Relaxed structures: AuSb

In AuSb, every Au atom was replaced by Cu, Ge or Ag. Each began in the structure of AuSb, and the atoms and the lattice relaxed within its symmetry.

AuSb (Fm-3m), relaxed in LDA (VASP):
{"group": "Fm-3m", "cell": {"a": 5.618}, "sites": [["Au", "4a", 0, 0, 0], ["Sb", "4b", 0, 0, 0.5]]}

AuSb (Fm-3m), relaxed in SCAN+rVV10 (VASP):
{"group": "Fm-3m", "cell": {"a": 5.631}, "sites": [["Au", "4a", 0, 0, 0], ["Sb", "4b", 0, 0, 0.5]]}

AuSb (Fm-3m), relaxed in LAK (VASP):
{"group": "Fm-3m", "cell": {"a": 5.854}, "sites": [["Au", "4a", 0, 0, 0], ["Sb", "4b", 0, 0, 0.5]]}

AuSb (Fm-3m), relaxed in HSE06 (our DFT code):
{"group": "Fm-3m", "cell": {"a": 5.69}, "sites": [["Au", "4a", 0, 0, 0], ["Sb", "4b", 0, 0, 0.5]]}

CuSb (Fm-3m), unstable to distortion according to a learned potential, relaxed in r2SCAN (our DFT code):
{"group": "Fm-3m", "cell": {"a": 5.383}, "sites": [["Cu", "4a", 0, 0, 0], ["Sb", "4b", 0, 0, 0.5]]}

CuSb (Fm-3m), unstable to distortion according to a learned potential, relaxed in PBEsol (our DFT code):
{"group": "Fm-3m", "cell": {"a": 5.335}, "sites": [["Cu", "4a", 0, 0, 0], ["Sb", "4b", 0, 0, 0.5]]}

CuSb (Fm-3m), unstable to distortion according to a learned potential, relaxed in LDA (VASP):
{"group": "Fm-3m", "cell": {"a": 5.295}, "sites": [["Cu", "4a", 0, 0, 0], ["Sb", "4b", 0, 0, 0.5]]}

CuSb (Fm-3m), unstable to distortion according to a learned potential, relaxed in SCAN+rVV10 (VASP):
{"group": "Fm-3m", "cell": {"a": 5.329}, "sites": [["Cu", "4a", 0, 0, 0], ["Sb", "4b", 0, 0, 0.5]]}

CuSb (Fm-3m), unstable to distortion according to a learned potential, relaxed in LAK (VASP):
{"group": "Fm-3m", "cell": {"a": 5.512}, "sites": [["Cu", "4a", 0, 0, 0], ["Sb", "4b", 0, 0, 0.5]]}

CuSb (Fm-3m), unstable to distortion according to a learned potential, relaxed in HSE06 (our DFT code):
{"group": "Fm-3m", "cell": {"a": 5.398}, "sites": [["Cu", "4a", 0, 0, 0], ["Sb", "4b", 0, 0, 0.5]]}

GeSb (Fm-3m), relaxed in r2SCAN (our DFT code):
{"group": "Fm-3m", "cell": {"a": 5.769}, "sites": [["Ge", "4a", 0, 0, 0], ["Sb", "4b", 0, 0, 0.5]]}

GeSb (Fm-3m), relaxed in LDA (VASP):
{"group": "Fm-3m", "cell": {"a": 5.708}, "sites": [["Ge", "4a", 0, 0, 0], ["Sb", "4b", 0, 0, 0.5]]}

GeSb (Fm-3m), relaxed in SCAN+rVV10 (VASP):
{"group": "Fm-3m", "cell": {"a": 5.74}, "sites": [["Ge", "4a", 0, 0, 0], ["Sb", "4b", 0, 0, 0.5]]}

GeSb (Fm-3m), relaxed in LAK (VASP):
{"group": "Fm-3m", "cell": {"a": 5.894}, "sites": [["Ge", "4a", 0, 0, 0], ["Sb", "4b", 0, 0, 0.5]]}

GeSb (Fm-3m), relaxed in HSE06 (our DFT code):
{"group": "Fm-3m", "cell": {"a": 5.745}, "sites": [["Ge", "4a", 0, 0, 0], ["Sb", "4b", 0, 0, 0.5]]}

AgSb (Fm-3m), unstable to distortion according to a learned potential, relaxed in r2SCAN (our DFT code):
{"group": "Fm-3m", "cell": {"a": 5.742}, "sites": [["Ag", "4a", 0, 0, 0], ["Sb", "4b", 0, 0, 0.5]]}

AgSb (Fm-3m), unstable to distortion according to a learned potential, relaxed in PBEsol (our DFT code):
{"group": "Fm-3m", "cell": {"a": 5.674}, "sites": [["Ag", "4a", 0, 0, 0], ["Sb", "4b", 0, 0, 0.5]]}

AgSb (Fm-3m), unstable to distortion according to a learned potential, relaxed in LDA (VASP):
{"group": "Fm-3m", "cell": {"a": 5.623}, "sites": [["Ag", "4a", 0, 0, 0], ["Sb", "4b", 0, 0, 0.5]]}

AgSb (Fm-3m), unstable to distortion according to a learned potential, relaxed in SCAN+rVV10 (VASP):
{"group": "Fm-3m", "cell": {"a": 5.681}, "sites": [["Ag", "4a", 0, 0, 0], ["Sb", "4b", 0, 0, 0.5]]}

AgSb (Fm-3m), unstable to distortion according to a learned potential, relaxed in LAK (VASP):
{"group": "Fm-3m", "cell": {"a": 5.931}, "sites": [["Ag", "4a", 0, 0, 0], ["Sb", "4b", 0, 0, 0.5]]}

AgSb (Fm-3m), unstable to distortion according to a learned potential, relaxed in HSE06 (our DFT code):
{"group": "Fm-3m", "cell": {"a": 5.742}, "sites": [["Ag", "4a", 0, 0, 0], ["Sb", "4b", 0, 0, 0.5]]}

GeSb (Fm-3m), held on the lattice of AuSb, relaxed in r2SCAN (our DFT code):
{"group": "Fm-3m", "cell": {"a": 5.7}, "sites": [["Ge", "4a", 0, 0, 0], ["Sb", "4b", 0, 0, 0.5]]}

GeSb (Fm-3m), held on the lattice of AuSb, relaxed in PBEsol (our DFT code):
{"group": "Fm-3m", "cell": {"a": 5.655}, "sites": [["Ge", "4a", 0, 0, 0], ["Sb", "4b", 0, 0, 0.5]]}

GeSb (Fm-3m), held on the lattice of AuSb, relaxed in LDA (VASP):
{"group": "Fm-3m", "cell": {"a": 5.617}, "sites": [["Ge", "4a", 0, 0, 0], ["Sb", "4b", 0, 0, 0.5]]}

GeSb (Fm-3m), held on the lattice of AuSb, relaxed in SCAN+rVV10 (VASP):
{"group": "Fm-3m", "cell": {"a": 5.631}, "sites": [["Ge", "4a", 0, 0, 0], ["Sb", "4b", 0, 0, 0.5]]}

GeSb (Fm-3m), held on the lattice of AuSb, relaxed in LAK (VASP):
{"group": "Fm-3m", "cell": {"a": 5.854}, "sites": [["Ge", "4a", 0, 0, 0], ["Sb", "4b", 0, 0, 0.5]]}

GeSb (Fm-3m), held on the lattice of AuSb, relaxed in HSE06 (our DFT code):
{"group": "Fm-3m", "cell": {"a": 5.69}, "sites": [["Ge", "4a", 0, 0, 0], ["Sb", "4b", 0, 0, 0.5]]}
